Relaxed crystal structures

Cu2SiSeS2 (Cmc21), relaxed in r2SCAN:
{"group": "Cmc2_1", "cell": {"a": 11.042, "b": 6.483, "c": 6.208}, "sites": [["Cu", "8b", 0.1726, 0.1545, 0], ["Si", "4a", 0, 0.3209, 0.4555], ["Se", "4a", 0, 0.3366, 0.8378], ["S", "8b", 0.1624, 0.1735, 0.3648]]}

Cu2GeTeS2 (Cmc21), relaxed in r2SCAN:
{"group": "Cmc2_1", "cell": {"a": 11.435, "b": 6.754, "c": 6.477}, "sites": [["Cu", "8b", 0.1841, 0.1516, 0], ["Ge", "4a", 0, 0.2989, 0.4434], ["Te", "4a", 0, 0.3217, 0.8508], ["S", "8b", 0.1707, 0.1592, 0.3549]]}

Cu2SiTeS2 (Cmc21), relaxed in r2SCAN:
{"group": "Cmc2_1", "cell": {"a": 11.211, "b": 6.693, "c": 6.426}, "sites": [["Cu", "8b", 0.1815, 0.1515, 0], ["Si", "4a", 0, 0.3007, 0.438], ["Te", "4a", 0, 0.3312, 0.8363], ["S", "8b", 0.1647, 0.1644, 0.3561]]}
